Relaxed surfaces of Ba3Rb2Si4Te4O24 (R-3)

Miller indices refer to the conventional cell with roughly a = 5.0 Å, c = 71.9 Å. A slab's termination, or an adsorbate's site, needn't be the most stable one. Unless it was free, the lattice is the bulk crystal's, which may come from another functional.

A (10-14) slab (15 Ba, 120 O, 10 Rb, 20 Si and 20 Te atoms), relaxed in r2SCAN+rVV10 with the first 43 atoms held:
185
Lattice="4.9994 0 0 0 24.6121 0 0 0 37.0965" pbc="T T F"
O 1.979 7.457 16.342
Si 0 19.093 16.421
O 1.459 20.158 16.368
Si 2.5 0.442 16.467
O 0.52 12.078 16.545
O 1.04 23.988 16.52
O 3.062 5.407 16.836
O 3.54 18.12 16.859
Rb 2.5 10.462 17.018
Ba 0 3.592 17.192
O 4.098 20.385 17.307
O 1.942 1.781 17.546
Te 0 13.463 17.779
O 1.6 14.549 17.8
O 0.901 18.347 17.799
Te 2.5 19.431 17.824
Si 2.5 6.744 17.916
O 3.939 7.83 17.89
O 3.058 24.355 18.038
O 3.419 12.508 18.33
O 1.038 5.772 18.35
Ba 0 22.581 18.548
O 3.961 14.778 18.746
O 1.58 8.042 18.767
O 1.942 20.808 19.059
O 1.06 12.72 19.206
Si 2.5 13.806 19.181
Te 2.5 1.119 19.273
O 4.098 2.203 19.298
O 3.399 6.001 19.297
Te 0 7.087 19.317
O 3.058 18.769 19.551
O 0.901 0.165 19.79
Ba 0 16.958 19.905
Rb 2.5 10.088 20.078
O 1.459 2.43 20.237
O 1.938 15.143 20.261
O 4.479 8.473 20.551
Si 2.5 20.108 20.63
O 3.959 21.174 20.576
O 3.54 0.392 20.729
Si 0 1.458 20.676
O 3.02 13.093 20.754
Rb 2.576 10.113 7.127
O 0.072 10.99 7.722
O 1.365 17.943 7.896
O 3.68 16.275 8.254
O 2.735 3.273 8.428
Si 0.022 17.209 8.536
Ba 4.896 1.592 8.889
O 4.106 18.491 9.045
O 1.898 24.527 9.251
O 3.958 5.404 9.448
O 1.674 12.496 9.406
Te 2.526 17.411 9.448
Te 0.063 11.482 9.479
O 0.937 16.26 9.539
Si 2.562 4.216 9.69
O 3.453 10.49 9.851
O 2.891 22.052 9.938
O 1.597 5.627 10.071
Ba 0.117 20.894 10.124
O 1.067 3.351 10.36
O 4.01 12.777 10.36
O 1.875 18.718 10.621
O 1.113 10.573 10.747
Si 2.545 11.74 10.786
Te 2.462 23.682 10.803
O 4.12 0.135 10.869
Te 0.033 4.868 10.921
Rb 2.547 7.826 10.919
O 3.479 3.723 11.071
O 3.168 16.701 11.064
O 0.845 22.746 11.491
O 1.933 13.028 11.846
Ba 0.069 14.892 11.751
O 1.455 0.344 11.924
O 4.523 6.398 12.03
O 4 19.108 12.098
Si 2.544 18.099 12.248
O 3.082 11.019 12.309
Si 4.968 24.059 12.281
O 3.485 23.083 12.4
O 1.111 17.107 12.636
O 0.63 4.439 12.708
Rb 0.011 9.137 12.726
Ba 2.368 2.475 13.022
O 1.648 19.369 13.086
O 4.457 0.821 13.382
O 3.463 17.29 13.541
O 1.481 6.854 13.628
Te 2.489 12.352 13.589
O 4.072 13.462 13.597
Te 0.037 18.436 13.604
Si 0.023 5.752 13.682
O 0.499 23.332 13.902
O 3.547 4.779 14.123
O 0.9 11.417 14.103
Ba 2.496 21.691 14.309
O 4.1 7.052 14.517
O 1.447 13.712 14.495
O 4.434 19.776 14.823
O 3.556 11.654 15.013
Si 4.991 12.749 14.984
Te 4.99 0.121 15.084
O 1.589 1.206 15.141
O 0.892 5.063 15.116
Te 2.515 6.089 15.076
O 0.574 17.742 15.317
O 3.39 23.781 15.607
Rb 0.003 9.06 15.841
Ba 2.51 15.953 15.757
O 4.435 14.109 16.03
O 3.959 1.422 16.07
O 1.04 19.128 21.027
O 0.564 6.442 21.066
Ba 2.489 4.597 21.339
Rb 4.997 11.49 21.256
O 1.61 21.381 21.49
O 4.426 2.808 21.78
Te 2.484 14.461 22.02
O 4.108 15.487 21.98
O 3.41 19.344 21.955
Te 0.009 20.429 22.013
Si 0.008 7.801 22.112
O 1.443 8.896 22.083
O 0.565 0.774 22.273
O 3.553 6.838 22.601
O 0.899 13.498 22.579
Ba 2.504 23.471 22.788
O 4.1 9.133 22.993
O 1.453 15.771 22.974
O 4.5 21.83 23.194
Si 4.977 14.798 23.415
Te 4.963 2.114 23.492
O 0.928 7.088 23.499
Te 2.51 8.198 23.508
O 3.518 13.696 23.469
O 1.537 3.26 23.555
O 0.542 19.73 23.714
O 3.351 1.181 24.011
Ba 2.632 18.075 24.074
Rb 4.988 11.413 24.371
O 4.369 16.111 24.388
O 3.888 3.443 24.46
O 1.515 22.079 24.696
Si 2.456 2.451 24.848
O 1.918 9.532 24.788
Si 0.032 21.104 24.815
O 0.999 1.442 24.999
O 0.476 14.152 25.067
O 3.545 20.206 25.172
Ba 4.931 5.658 25.346
O 3.066 7.522 25.25
O 4.154 22.416 25.605
O 1.832 3.849 26.033
O 1.52 16.828 26.026
Rb 2.453 12.724 26.178
Te 4.967 15.682 26.176
O 0.879 20.415 26.227
Si 2.455 8.811 26.31
O 3.887 9.977 26.35
Te 2.537 21.48 26.293
O 3.125 1.832 26.475
O 0.99 7.773 26.737
O 3.932 17.199 26.736
O 3.403 14.923 27.025
Ba 4.882 24.268 26.973
O 1.547 10.06 27.246
O 2.108 23.11 27.159
Si 2.437 16.334 27.406
Te 2.473 3.139 27.648
O 4.062 4.29 27.557
Te 4.936 9.069 27.618
O 1.042 15.146 27.648
O 3.325 8.054 27.69
O 3.102 20.636 27.846
O 0.893 2.059 28.052
Ba 0.103 18.958 28.207
Si 4.978 3.341 28.561
O 2.264 17.277 28.668
O 1.319 4.276 28.842
O 3.635 2.607 29.2
O 4.927 9.56 29.374
Rb 2.424 10.437 29.969

A (11-29) slab (15 Ba, 120 O, 10 Rb, 20 Si and 20 Te atoms), relaxed in r2SCAN+rVV10 with the first 74 atoms held:
185
Lattice="8.6592 0 0 -1.4432 25.0732 0 0 0 29.1368" pbc="T T F"
Rb 7.216 11.184 12.345
O 7.136 21.238 12.292
O 5.494 25.068 12.402
O 0.195 15.111 12.488
Te 0 20.071 12.511
Si 5.773 20.071 12.511
O 0.198 25.026 12.535
O 5.498 15.069 12.62
Ba 0 4.024 12.721
O 7.136 18.903 12.73
O 6.986 8.117 12.892
O 2.966 14.968 12.942
O 1.755 8.075 13.027
O 4.608 18.801 13.057
Te 1.443 13.797 13.164
Si 4.33 13.801 13.165
O 1.245 18.759 13.19
O 2.968 12.632 13.344
O 4.248 7.955 13.407
Ba 2.886 22.83 13.376
O 5.971 1.828 13.561
Si 2.886 6.786 13.586
Te 5.773 6.791 13.588
O 2.608 1.787 13.694
O 5.461 12.513 13.725
O 4.25 5.619 13.81
O 0.23 12.471 13.859
O 0.08 1.684 14.022
Ba 7.216 16.563 14.031
O 1.718 5.518 14.131
Si 1.443 0.517 14.241
Te 7.216 0.517 14.241
O 5.575 20.634 14.217
O 7.021 5.477 14.264
O 0.279 20.593 14.35
Rb 0 9.404 14.407
O -1.363 24.423 14.46
Rb 2.886 10.436 14.73
O 2.806 20.49 14.677
O 1.165 24.32 14.787
O 4.524 14.363 14.873
Si 1.443 19.323 14.896
Te 4.33 19.323 14.896
O 4.528 24.279 14.92
O 1.168 14.321 15.005
Ba 4.33 3.277 15.106
O 2.806 18.156 15.115
O 2.656 7.369 15.278
O 7.296 14.221 15.327
O 6.084 7.327 15.412
O 0.279 18.053 15.443
Te 5.773 13.049 15.549
Si 0 13.053 15.551
O 5.574 18.012 15.575
O 7.297 11.885 15.73
O -0.081 7.208 15.792
Ba 7.216 22.083 15.761
O 1.641 1.081 15.947
Te 1.443 6.043 15.973
Si 7.216 6.039 15.972
O 6.937 1.039 16.079
O 1.132 11.765 16.11
O -0.08 4.872 16.195
O 4.56 11.723 16.244
O 4.41 0.936 16.407
Ba 2.886 15.815 16.416
O 6.048 4.771 16.517
O 2.692 4.729 16.649
O 1.245 19.887 16.602
Te 1.443 24.842 16.626
Si 4.33 24.843 16.626
O 4.608 19.845 16.735
Rb 4.33 8.656 16.792
O 2.967 23.675 16.845
O 6.714 8.646 7.444
O 1.842 8.011 7.589
Ba 0.241 5.671 8.014
O 6.198 3.138 8.416
Rb 0.255 10.065 8.384
O 4.116 9.203 8.545
O 2.293 3.205 8.625
O 4.262 6.837 8.764
Si 2.861 7.912 8.796
Te 5.68 8.146 8.835
Ba 2.667 24.205 8.988
Rb 2.772 13.624 9.121
O 5.239 22.195 9.182
O 0.131 1.165 9.321
O 0.698 22.259 9.39
O 6.956 6.831 9.488
Te 7.217 2.242 9.61
Si 1.422 2.358 9.637
O 1.903 6.505 9.596
O -0.009 3.526 9.688
O 4.681 15.471 9.698
O 1.094 15.47 9.94
O 2.763 20.072 9.91
O 2.487 0.859 10.015
O 6.075 0.757 10.062
Ba 4.062 4.618 10.219
O 2.507 8.695 10.296
Te 4.342 21.086 10.314
Si 1.44 21.221 10.367
O 7.378 13.51 10.483
O 6.033 8.789 10.578
O 2.906 22.349 10.56
O 5.47 19.628 10.745
O 0.454 19.768 10.656
O -0.108 8.586 10.849
Si 0.025 14.719 10.847
Te 5.854 14.673 10.827
O 7.306 15.88 10.775
Ba -1.302 23.446 10.885
Si 7.179 7.474 11.218
O 1.738 2.716 11.278
Te 1.405 7.425 11.25
O 1.083 13.248 11.33
O 6.873 2.573 11.417
O 4.655 13.229 11.375
Ba 2.619 17.251 11.371
O -0.139 6.314 11.488
O 4.416 2.402 11.615
Rb 3.987 10.483 11.605
O 5.984 6.27 11.723
O 4.412 0.069 11.936
Si 5.774 1.238 11.909
Te 2.887 1.262 11.888
O 2.706 6.191 11.937
O 1.096 21.603 11.995
O 4.705 21.443 12.109
O 5.447 23.496 16.988
O 7.134 19.745 17.065
O 0.254 23.427 17.131
O 0.181 13.65 17.189
Te -0.007 18.595 17.288
Si 5.786 18.611 17.259
O 5.556 13.575 17.392
O 7.137 17.425 17.494
Rb 7.542 9.37 17.621
O 3.021 13.515 17.61
O 4.69 17.222 17.637
O 6.9 6.614 17.725
O 1.812 6.607 17.784
O 1.115 17.068 17.799
Te 1.479 12.421 17.905
Si 4.354 12.371 17.933
Ba 0.447 2.378 18.056
O 6.107 0.233 18.318
O 4.253 3.972 18.342
Si 2.883 5.139 18.292
Te 5.705 5.177 18.317
O 2.983 11.243 18.263
O 2.339 0.288 18.376
O 5.494 11.058 18.535
O 4.182 6.347 18.62
Ba 2.586 21.479 18.729
O 7.247 22.633 18.727
O 0.369 11.144 18.818
Si -0.053 23.798 18.814
Te 5.758 23.807 18.83
Ba 7.482 15.302 19.004
O 5.488 19.013 19.004
O 0.456 18.907 19.123
O 1.833 4.412 19.232
O -1.375 24.96 19.214
O 2.922 16.283 19.27
Si 1.48 17.464 19.439
O 6.845 4.452 19.513
Te 4.362 17.551 19.452
O 4.559 13.001 19.632
O 1.011 13.307 19.558
O 0.979 23.043 19.724
O 2.796 18.598 19.836
O 4.627 22.877 19.877
Rb 0.142 6.249 20.07
Te 5.846 11.699 20.289
Si 0.003 11.904 20.336
O 7.274 12.99 20.342
O 7.394 10.609 20.522
O 0.73 16.498 20.469
O 5.312 16.513 20.597
Rb 2.629 9.847 20.918
Ba 2.578 14.474 21.09
O 0.961 11.769 21.574
O 4.859 11.181 21.699

A (1 0 -1 10) slab (9 Ba, 72 O, 6 Rb, 12 Si and 12 Te atoms), relaxed in r2SCAN+rVV10 with the first 43 atoms held:
111
Lattice="4.9994 0 0 0 27.9412 0 0 0 27.7444" pbc="T T F"
Rb 2.5 21.503 11.745
O 3.959 4.847 11.911
O 1.979 18.434 12.006
O 3.961 26.138 12.093
O 0.558 9.352 12.239
Si 2.5 3.847 12.283
O 3.419 23.849 12.38
Ba 0 0.625 12.541
O 1.598 5.346 12.739
O 1.598 12.078 12.7
Si 2.5 25.343 12.8
O 1.04 3.052 12.994
Te 0 11.036 13.003
O 3.062 16.627 13.094
O 1.06 24.314 13.151
Ba 2.5 7.815 13.261
O 3.939 19.256 13.37
O 1.938 26.943 13.427
Te 0 4.593 13.519
O 3.959 12.577 13.527
Si 2.5 18.228 13.721
O 3.401 3.551 13.822
O 3.401 10.283 13.783
Ba 0 15.004 13.98
O 1.58 19.722 14.142
Si 2.5 11.782 14.238
O 4.441 6.277 14.282
O 1.038 17.432 14.429
O 3.02 25.137 14.515
O 1.04 10.782 14.61
Rb 2.5 22.067 14.776
O 1.942 13.384 14.864
Te 0 18.977 14.954
O 4.1 27.872 14.966
O 3.399 17.935 15.262
Te 2.5 26.829 15.274
O 0.558 4.482 15.365
Rb 0 23.739 15.453
O 1.459 7.084 15.619
O 4.479 20.67 15.714
O 1.462 0.434 15.8
O 3.058 11.588 15.947
Si 0 6.084 15.99
O 0.32 0.116 7.898
O 1.213 23.907 8.245
O 1.45 2.458 8.299
O 2.775 7.135 8.519
Ba 2.162 26.28 8.615
Si 0.067 1.375 8.84
O 4.268 21.979 8.804
O 4.143 2.909 8.966
O 4.051 9.676 9.019
Rb 0.371 19.43 9.142
Si 0.081 23.283 9.161
O 0.253 14.43 9.365
Ba 4.972 5.434 9.465
Te 2.501 8.66 9.486
O 3.544 0.685 9.576
O 1.449 16.764 9.683
Te 2.528 2.281 9.839
O 1.439 10.237 9.751
O 4.278 24.719 9.762
Ba 2.307 12.991 10.126
O 0.839 7.968 10.198
O 0.96 1.244 10.307
Si 0.034 15.736 10.28
O 4.111 17.232 10.291
Si 4.969 9.526 10.548
O 1.97 4.035 10.55
O 0.588 22.979 10.798
O 3.532 8.497 11.047
O 4.425 11.118 11.137
O 3.523 15.074 11.053
O 1.582 25.663 11.245
Te 2.512 16.721 11.263
Te 4.988 24.624 11.58
O 3.091 2.299 11.695
O 0.957 15.615 11.716
O 0.897 26.09 16.029
Ba 2.446 2.835 16.246
O 4 14.428 16.309
O 4.126 7.592 16.419
Si 0.006 27.535 16.47
Te 2.466 13.3 16.702
O 3.555 5.313 16.779
O 0.585 18.872 16.82
O 3.537 26.609 16.891
Ba 0.036 10.139 16.992
O 1.424 14.877 17.016
O 4.463 1.294 17.083
O 1.412 21.556 17.111
Te 2.477 6.862 17.159
Si 4.99 20.416 17.402
O 0.929 5.803 17.551
O 0.844 12.655 17.563
Ba 2.815 16.959 17.676
Si 4.913 14.188 17.75
O 4.078 21.907 17.919
O 2.206 8.353 18.169
O 3.536 13.078 18.243
O 3.525 19.573 18.168
O 0.579 27.388 18.175
Te 2.485 21.087 18.575
O 4.668 15.427 18.723
O 1.885 1.94 18.83
Te 0.222 1.172 18.892
O 0.869 20.135 18.969
Rb 2.845 26.516 19.475
O 2.541 21.88 20.229
O 4.641 0.554 20.516
Rb 0.027 21.392 21.233

A (11-29) slab (15 Ba, 120 O, 10 Rb, 20 Si and 20 Te atoms), relaxed in r2SCAN+rVV10 with the first 65 atoms held:
185
Lattice="8.6592 0 0 -1.4432 25.0732 0 0 0 27.6087" pbc="T T F"
O 1.165 22.374 11.738
O 5.461 8.027 11.768
O 4.25 1.134 11.853
O 0.23 7.985 11.902
Ba 7.216 12.077 12.074
O 7.296 22.271 12.065
O 1.718 1.033 12.175
O 7.021 0.991 12.307
O 5.575 16.149 12.26
Si 0 21.104 12.284
Te 5.773 21.104 12.284
Rb 0 4.918 12.45
O 0.279 16.107 12.393
O 7.296 19.937 12.503
O 2.806 16.004 12.721
Rb 2.886 5.95 12.773
O 1.165 19.834 12.831
O 4.524 9.877 12.916
Si 1.443 14.837 12.939
Te 4.33 14.837 12.939
O 1.168 9.836 13.049
O 4.528 19.793 12.963
Ba 2.886 23.864 13.149
O 2.806 13.67 13.158
O 2.656 2.883 13.321
O 7.296 9.735 13.371
O 6.084 2.841 13.455
O 0.279 13.567 13.486
Si 0 8.568 13.594
Te 5.773 8.563 13.592
O 5.574 13.526 13.619
O -0.081 2.722 13.836
O 7.297 7.399 13.773
Ba 7.216 17.597 13.804
Te 1.443 1.558 14.016
Si 7.216 1.553 14.015
O 0.198 21.668 13.99
O 5.494 21.627 14.123
O 8.579 0.386 14.238
O 1.132 7.28 14.154
O 4.56 7.237 14.288
Ba 2.886 11.33 14.46
O 2.967 21.524 14.451
O 6.048 0.285 14.56
O 1.245 15.401 14.645
O 2.692 0.244 14.692
Te 1.443 20.357 14.669
Si 4.33 20.357 14.669
Rb 4.33 4.17 14.835
O 4.608 15.359 14.778
O 2.967 19.19 14.888
O 7.136 15.257 15.106
Rb 7.216 5.203 15.159
O 5.494 19.087 15.216
O 0.195 9.13 15.302
Te 0 14.09 15.325
Si 5.773 14.09 15.325
O 0.198 19.045 15.349
O 5.498 9.088 15.434
O 7.136 12.922 15.543
Ba 7.216 23.117 15.534
O 6.986 2.136 15.706
O 1.755 2.094 15.84
O 2.966 8.987 15.756
O 4.608 12.82 15.871
Rb 2.705 9.234 7.233
O 2.431 17.245 7.694
O 2.369 3.587 7.923
O 4.66 11.169 7.881
O 1.049 11.129 8.077
Te 4.452 16.227 8.139
O 6.28 3.717 8.173
O 0.939 21.351 8.175
O 4.884 21.675 8.314
O 7.364 9.285 8.498
O 2.968 15.027 8.541
Si 1.71 16.151 8.599
Ba 7.25 20.359 8.594
Ba 4.117 0.217 8.677
O 0.365 15.183 8.662
O 5.672 14.977 8.883
Rb 4.314 5.227 9.006
Si 0 10.412 9.017
Te 5.836 10.354 8.988
O 7.284 11.576 9.126
O 8.507 1.942 9.192
O 5.666 22.684 9.153
Te 1.35 3.126 9.331
Si 7.173 3.119 9.304
O -0.073 4.358 9.252
O 0.988 8.845 9.403
O 4.726 8.818 9.436
O 0.593 23.695 9.475
Ba 2.662 12.641 9.576
O 3.118 23.079 9.684
O 6.096 1.668 9.839
Rb 7.393 6.875 9.787
Te 1.403 22.015 9.832
O 4.59 16.891 9.906
O 2.545 1.722 9.958
Si 4.301 21.829 9.957
O 1.348 16.858 10.058
O 2.935 20.784 10.124
O 7.135 16.753 10.285
O 5.415 20.488 10.497
Si 5.78 15.545 10.559
Te -0.057 15.584 10.594
O 0.12 20.647 10.578
O 0.314 10.74 10.68
Ba 7.192 24.549 10.698
O 5.448 10.636 10.806
O 6.933 3.646 10.927
O 2.99 10.43 10.942
O 7.128 14.421 10.866
O 1.803 3.655 11.092
O 4.572 14.328 11.085
Te 1.465 9.268 11.211
Si 4.341 9.271 11.211
O 1.223 14.265 11.199
O 2.996 8.112 11.328
O 4.244 3.447 11.356
Ba 2.945 18.458 11.421
Te 5.767 2.289 11.638
O 4.598 22.465 11.598
Si 2.89 2.295 11.653
Te 1.449 7.832 15.971
Si 4.326 7.825 15.956
O 1.175 12.729 16.011
Ba 2.828 16.736 16.187
O 4.22 2.009 16.28
O 2.972 6.674 16.252
Si 2.875 0.85 16.398
Te 5.751 0.853 16.398
O 4.55 20.929 16.41
O 5.413 6.466 16.516
O 1.201 20.866 16.524
O 0.283 6.474 16.681
O 7.304 20.773 16.743
O 2.783 24.764 16.666
O 0.325 24.558 16.802
Ba 7.24 10.645 16.91
O 5.459 24.454 16.929
O 5.653 14.547 17.031
Te 5.83 19.61 17.015
O 0.357 14.706 17.112
Si -0.007 19.649 17.05
O 7.297 18.441 17.324
O 2.838 14.41 17.485
O 4.425 18.336 17.551
O 4.671 8.398 17.651
Si 1.472 13.365 17.651
O 1.183 18.303 17.703
Rb -0.177 3.246 17.821
O 1.12 8.453 17.77
Te 4.37 13.179 17.776
O 2.655 12.115 17.925
Ba 3.111 22.553 18.032
O 5.18 11.498 18.134
O 2.49 1.303 18.172
O 6.228 1.276 18.206
Si 0.043 7.002 18.305
Te 5.866 6.995 18.277
O 7.289 5.763 18.356
O 7.368 8.179 18.416
O 0.107 12.51 18.456
O 7.148 23.618 18.483
Rb 2.902 4.893 18.603
Te -0.063 24.84 18.621
Si 5.772 24.782 18.592
O 0.101 20.217 18.726
Ba 3.099 9.904 18.931
O 5.408 20.011 18.947
Ba 7.182 14.835 19.015
Si 4.063 19.043 19.009
O 8.511 0.836 19.111
O 2.805 20.167 19.068
O 0.889 13.519 19.294
O 0.936 6.404 19.436
O 4.834 13.843 19.433
Te 1.321 18.966 19.469
O 4.724 24.065 19.532
O 4.847 6.534 19.686
O 1.113 24.025 19.728
O 3.341 17.949 19.915
Rb 4.511 0.886 20.376

A (2-1-16) slab (15 Ba, 120 O, 10 Rb, 20 Si and 20 Te atoms), relaxed in r2SCAN+rVV10 with the first 79 atoms held:
185
Lattice="8.6592 0 0 2.8864 24.4422 0 0 0 29.4912" pbc="T T F"
O 4.248 8.406 12.244
Rb 2.886 11.217 12.188
Ba 7.216 22.908 12.299
Rb 8.659 10.158 12.409
O 7.297 12.969 12.354
O 0.08 0.385 12.468
O 9.791 13.05 12.744
O 2.608 0.455 12.804
O 8.854 15.225 12.844
O 5.971 0.484 12.94
O 1.641 2.622 12.921
O 4.56 13.079 12.882
Te 4.33 20.078 12.89
Si 10.102 20.077 12.89
Si 2.886 7.473 12.97
Te 5.773 7.478 12.969
O 5.498 15.254 12.979
O 6.937 2.65 13.057
O 2.966 15.323 13.31
O 4.41 2.72 13.394
Ba 7.216 17.246 13.482
Ba 8.659 4.64 13.562
O 4.25 6.563 13.735
O 2.806 19.165 13.651
O 8.938 19.236 13.987
O 1.718 6.632 14.065
Si 4.33 14.413 14.074
Te 10.102 14.408 14.075
O 5.574 19.264 14.123
O 9.904 21.402 14.104
Te 2.886 1.808 14.154
Si 5.773 1.809 14.154
O 7.021 6.66 14.201
O 2.656 8.807 14.163
O 4.608 21.43 14.24
O 6.084 8.835 14.3
Rb 7.216 11.728 14.635
O 7.136 21.501 14.577
O 8.578 8.917 14.691
Ba 2.886 23.42 14.746
O 2.968 13.48 14.8
O 4.41 0.896 14.915
Rb 4.33 10.669 14.856
O 5.461 13.562 15.191
O 6.937 0.967 15.251
O 8.89 13.59 15.329
O 4.524 15.737 15.291
Si 5.773 20.589 15.337
Te 8.659 20.589 15.337
O 1.641 0.995 15.387
O 5.971 3.133 15.368
Te 1.443 7.989 15.416
Si 7.216 7.984 15.417
O 9.828 15.765 15.426
O 2.608 3.161 15.504
O 8.739 3.232 15.84
O 7.296 15.834 15.756
Ba 2.886 17.758 15.929
Ba 4.33 5.151 16.009
O 7.136 19.677 16.098
O 8.579 7.074 16.182
O 4.608 19.747 16.434
O 6.048 7.143 16.512
Te 5.773 14.92 16.522
Si 8.659 14.924 16.521
Si 1.443 2.32 16.601
Te 7.216 2.32 16.601
O 2.692 7.172 16.647
O 6.986 9.318 16.609
O 9.904 19.775 16.57
O 5.575 21.913 16.551
O 1.755 9.347 16.747
O 8.938 21.942 16.687
O 2.806 22.012 17.023
O 4.248 9.428 17.138
Rb 2.886 12.239 17.082
O 7.297 13.991 17.247
Ba 7.216 23.931 17.192
Rb 8.659 11.18 17.303
O 9.001 14.069 7.868
O 5.401 14.122 8.032
Rb 7.11 12.094 8.176
O 4.743 1.656 8.448
O 2.961 14.94 8.644
Ba 7.043 16.344 8.759
Te 2.783 0.9 9.219
O 2.492 6.677 9.153
Te 10.179 13.831 9.225
Si 4.344 13.905 9.188
O 5.326 18.377 9.246
Rb 4.579 8.592 9.278
O 4.624 19.714 9.308
O 9.911 20.553 9.348
O 6.227 6.502 9.391
O 3.042 12.664 9.376
O 8.921 17.976 9.355
Si 5.499 0.975 9.693
O 7.104 20.392 9.672
O 8.548 7.834 9.785
Ba 3.127 21.927 9.804
O 7.13 24.378 10.081
O 6.845 0.112 10.161
O 5.346 12.69 10.248
O 9.029 12.707 10.337
Te 8.721 19.555 10.362
O 1.577 0.031 10.46
O 2.643 2.225 10.547
O 4.588 14.967 10.509
Ba 2.851 17.144 10.468
Si 5.876 19.505 10.531
Ba 4.459 4.523 10.63
Si 7.213 6.845 10.579
Te 1.381 6.953 10.554
O 5.858 2.234 10.698
O 9.844 14.946 10.685
O 7.313 14.802 10.847
O 8.735 2.219 10.933
O 8.578 5.842 11.105
O 7.156 18.648 11.281
O 6.91 8.231 11.594
Te 5.774 13.914 11.646
O 5.481 20.932 11.574
Si 1.433 1.321 11.73
Si 8.662 13.931 11.654
O 4.676 18.674 11.654
O 9.98 18.801 11.688
Te 7.262 1.348 11.754
O 6.189 5.968 11.842
O 2.62 6.108 11.796
O 1.782 8.339 11.789
O 8.881 20.88 11.855
O 2.815 21.028 12.149
O 8.73 1.369 17.342
O 2.664 1.517 17.636
O 5.357 16.429 17.649
O 9.763 14.058 17.702
O 8.925 16.289 17.695
Te 4.284 21.049 17.737
O 1.565 3.596 17.803
O 6.87 3.723 17.837
Si 2.883 8.466 17.837
Te 5.772 8.483 17.845
Si 10.112 21.076 17.761
O 6.065 1.465 17.917
O 4.635 14.166 17.898
O 4.389 3.75 18.21
O 2.968 16.556 18.386
O 4.232 7.595 18.645
O 2.81 20.178 18.558
O 1.702 7.451 18.807
O 5.687 20.163 18.793
Te 10.165 15.444 18.938
Si 4.333 15.553 18.912
Ba 7.087 17.874 18.861
O 8.903 20.172 18.944
Si 5.67 2.892 18.96
Ba 8.695 5.253 19.023
O 6.957 7.43 18.982
O 9.968 22.366 19.031
Te 2.825 2.842 19.129
O 2.517 9.69 19.154
O 6.199 9.707 19.243
O 4.7 22.285 19.33
O 7.302 22.461 19.41
Ba 8.419 0.47 19.687
O 2.998 14.563 19.706
O 4.442 2.005 19.819
Si 6.046 21.422 19.798
O 1.634 1.845 20.144
O 2.624 4.421 20.136
O 8.504 9.734 20.116
O 5.318 15.895 20.1
O 6.922 2.683 20.183
O 6.219 4.021 20.245
Rb 6.967 13.805 20.214
Si 7.202 8.492 20.303
Te 1.367 8.567 20.266
O 9.054 15.72 20.339
Te 8.763 21.497 20.272
Ba 4.503 6.054 20.733
O 8.585 7.457 20.847
O 6.802 20.741 21.043
Rb 4.435 10.303 21.315
O 6.145 8.275 21.459
O 2.544 8.328 21.624
